Relaxed surfaces of Ti11Ge4N18 (C2/m)

Miller indices refer to the conventional cell with roughly a = 5.3 Å, b = 9.2 Å, c = 14.7 Å, beta = 96.9°. A slab's termination, or an adsorbate's site, needn't be the most stable one. Unless it was free, the lattice is the bulk crystal's, which may come from another functional.

A (001) slab with H2O added as an adsorbate (Ge4H2N18OTi11), relaxed in r2SCAN with the first 24 atoms held:
36
Lattice="-2.6565 4.6015 0 -5.3136 0 0 0 0 26.5224" pbc="T T F"
N -2.735 1.552 6.112
N -5.29 3.145 6.112
N -2.634 4.562 6.111
Ti -0.896 1.552 6.588
Ge -3.554 0.018 6.687
Ge -3.553 3.087 6.687
N -3.552 0.023 8.543
N -0.893 1.548 8.509
N -3.558 3.088 8.543
Ti -1.791 0.024 9.577
Ti -4.439 1.564 9.577
Ti -1.777 3.078 9.618
N -0.012 0.02 10.806
N -2.673 1.55 10.795
N -5.32 3.09 10.795
Ti -3.525 0.035 12.011
Ti -0.896 1.553 12.011
Ti -3.581 3.07 12.011
N -1.787 0.015 13.227
N -4.434 1.555 13.227
N -1.781 3.085 13.216
Ti -0.016 0.027 14.405
Ti -2.667 1.542 14.446
Ti -5.315 3.081 14.446
N -3.549 0.018 15.456
N -3.554 3.082 15.456
N -0.9 1.559 15.565
Ge -3.555 0.018 17.289
Ge -3.551 3.087 17.289
Ti -0.9 1.559 17.541
N -4.332 1.554 17.898
N -1.834 3.177 17.896
N -4.493 4.529 17.898
O -0.805 1.394 20.047
H -1.174 0.504 20.086
H -5.163 1.269 20.086
